Relaxed structures: P63/mmc K3Bi(10-10) on P63mc ZnO(10-10)

1 cell of K3Bi(10-10) on 4 of ZnO(10-10), with [1-210] along [1-21-3]; the film is strained by +3.9% and −2.7% in the plane and +0.0% along its normal. The learned potential PET-MAD placed the film on the substrate, for up to three pairs of terminations. DFT then relaxed up to 6 Å on each side of the interface, with the rest of the substrate held and the rest of the film rigid, and the same atoms of each slab alone.

The interface (10 Bi, 30 K, 64 O and 64 Zn atoms), relaxed in r2SCAN+rVV10:
168
Lattice="3.232 5.2019 0 -9.6961 5.2019 0 0 0 61.44" pbc="T T F"
O -4.851 3.217 6.868
O -1.619 3.217 6.868
O 1.613 3.217 6.868
O -4.851 8.418 6.868
Zn -8.087 5.027 7.191
Zn -4.855 5.027 7.191
Zn -1.623 5.027 7.191
Zn 1.609 5.027 7.191
Zn -3.235 2.608 7.669
Zn -0.003 2.608 7.669
Zn -6.467 7.81 7.669
Zn -3.235 7.809 7.669
O -0.007 0.644 7.796
O -6.471 5.846 7.796
O -3.239 5.846 7.796
O -0.007 5.846 7.796
O -3.233 3.235 9.626
O -0.001 3.235 9.626
O -6.465 8.436 9.626
O -3.233 8.436 9.626
Zn -6.466 5.194 9.698
Zn -3.233 5.194 9.698
Zn -0.001 5.194 9.698
Zn -6.466 10.396 9.698
Zn -4.849 2.624 10.543
Zn -1.617 2.625 10.543
Zn 1.615 2.624 10.543
Zn -4.849 7.826 10.543
O -8.081 5.846 10.575
O -4.849 5.846 10.575
O -1.617 5.846 10.575
O 1.615 5.846 10.575
O -4.848 3.228 12.429
O -1.616 3.228 12.429
O 1.616 3.228 12.429
Zn -8.08 5.204 12.429
Zn -4.848 5.204 12.429
Zn -1.616 5.204 12.429
Zn 1.616 5.204 12.429
O -4.848 8.43 12.429
O 0 0.627 13.362
Zn -3.232 2.603 13.362
Zn 0 2.603 13.362
O -6.464 5.829 13.362
O -3.232 5.829 13.362
O 0 5.829 13.362
Zn -6.464 7.805 13.362
Zn -3.232 7.805 13.362
Zn 0 0.002 15.228
O -3.232 3.228 15.228
O 0 3.228 15.228
Zn -6.464 5.204 15.228
Zn -3.232 5.204 15.228
Zn 0 5.204 15.228
O -6.464 8.43 15.228
O -3.232 8.43 15.228
Zn -4.848 2.603 16.161
Zn -1.616 2.603 16.161
Zn 1.616 2.603 16.161
O -8.08 5.829 16.161
O -4.848 5.829 16.161
O -1.616 5.829 16.161
O 1.616 5.829 16.161
Zn -4.848 7.805 16.161
O -4.848 3.228 18.027
O -1.616 3.228 18.027
O 1.616 3.228 18.027
Zn -8.08 5.204 18.027
Zn -4.848 5.204 18.027
Zn -1.616 5.204 18.027
Zn 1.616 5.204 18.027
O -4.848 8.43 18.027
O 0 0.627 18.96
Zn -3.232 2.603 18.96
Zn 0 2.603 18.96
O -6.464 5.829 18.96
O -3.232 5.829 18.96
O 0 5.829 18.96
Zn -6.464 7.805 18.96
Zn -3.232 7.805 18.96
Zn 0 0.002 20.826
O -3.232 3.228 20.826
O 0 3.228 20.826
Zn -6.464 5.204 20.826
Zn -3.232 5.204 20.826
Zn 0 5.204 20.826
O -6.464 8.43 20.826
O -3.232 8.43 20.826
Zn -4.848 2.603 21.759
Zn -1.616 2.603 21.759
Zn 1.616 2.603 21.759
O -8.08 5.829 21.759
O -4.848 5.829 21.759
O -1.616 5.829 21.759
O 1.616 5.829 21.759
Zn -4.848 7.805 21.759
O -4.831 3.218 23.619
O -1.646 3.207 23.648
Zn -8.053 5.207 23.625
Zn -4.893 5.189 23.615
Zn -1.592 5.188 23.608
Zn 1.627 5.194 23.617
O -4.856 8.439 23.612
O 1.662 3.214 23.654
Zn 0.003 2.578 24.462
O -3.237 5.795 24.462
O 0.018 5.826 24.536
Zn -3.233 7.766 24.493
O 0.011 0.609 24.554
Zn -3.273 2.599 24.622
O -6.473 5.838 24.581
Zn -6.397 7.795 24.614
Zn -3.264 5.203 26.308
O -3.223 8.403 26.304
O -0.002 3.198 26.371
Zn -0.004 5.193 26.407
Zn -6.418 10.373 26.409
Zn -6.438 5.147 26.481
O -3.285 3.167 26.574
O -6.363 8.4 26.567
Zn -8.066 7.652 27.008
Zn -1.587 2.409 27.12
O -1.63 5.72 27.271
O -4.829 5.794 27.306
O 1.635 5.727 27.371
O -8.075 5.815 27.404
Zn -4.642 7.72 27.498
Zn -1.795 7.667 27.461
K -3.208 4.628 29.07
K -6.441 10.128 29.421
K -0.055 5.862 29.544
K -6.537 6.272 29.647
Bi -3.179 8.028 29.904
Bi -0.406 2.753 31.238
K -3.678 4.344 32.112
K 1.364 5.263 33.154
K -3.957 8.213 33.266
K -1.76 3.529 35.139
Bi -4.985 5.263 35.135
K -8.211 6.999 35.139
Bi 1.479 5.264 36.911
K -1.749 6.997 36.907
K -4.992 8.732 36.908
K -0.138 2.665 38.677
K -4.986 5.263 38.676
K -0.144 6.13 40.446
Bi -3.369 7.863 40.442
K -6.595 9.6 40.446
Bi -0.137 2.663 42.218
K -3.365 4.396 42.215
K -6.608 6.131 42.215
K 1.478 5.266 43.984
K -3.37 7.864 43.983
Bi -4.985 5.263 45.75
K -1.76 3.529 45.753
K -8.211 6.999 45.753
Bi 1.479 5.264 47.526
K -1.749 6.997 47.522
K -4.992 8.732 47.522
K -0.142 2.668 49.212
K -4.99 5.263 49.356
K -0.117 6.176 51.012
K -6.613 9.552 51.004
Bi -3.37 7.863 51.191
Bi -0.124 2.666 52.715
K -3.196 4.505 52.851
K -6.767 6.018 52.855
K 1.526 5.251 54.565

The strained slab of P63/mmc K3Bi(10-10) alone (10 Bi and 30 K atoms), relaxed in r2SCAN+rVV10:
40
Lattice="3.232 5.2019 0 -9.6961 5.2019 0 0 0 40.32" pbc="T T F"
K -4.922 5.276 6.926
K -0.28 6.041 8.632
K -6.407 9.729 8.64
Bi -3.336 7.888 8.776
Bi -0.115 2.684 10.297
K -3.361 4.371 10.484
K -6.564 6.197 10.477
K 1.493 5.288 12.133
K -3.354 7.892 12.278
K -1.74 3.553 13.967
Bi -4.965 5.286 13.964
K -8.191 7.022 13.967
Bi 1.499 5.288 15.74
K -1.729 7.02 15.736
K -4.973 8.756 15.737
K -0.118 2.688 17.506
K -4.967 5.287 17.505
K -0.124 6.154 19.274
Bi -3.349 7.887 19.271
K -6.575 9.623 19.275
Bi -0.117 2.687 21.047
K -3.345 4.419 21.043
K -6.588 6.155 21.044
K 1.498 5.289 22.813
K -3.35 7.887 22.812
K -1.74 3.553 24.582
Bi -4.965 5.286 24.578
K -8.191 7.022 24.582
Bi 1.499 5.288 26.354
K -1.729 7.02 26.351
K -4.973 8.756 26.351
K -0.123 2.691 28.041
K -4.971 5.286 28.185
K -0.098 6.199 29.841
K -6.593 9.576 29.833
Bi -3.35 7.886 30.02
Bi -0.104 2.689 31.543
K -3.176 4.528 31.68
K -6.748 6.041 31.684
K 1.545 5.275 33.394
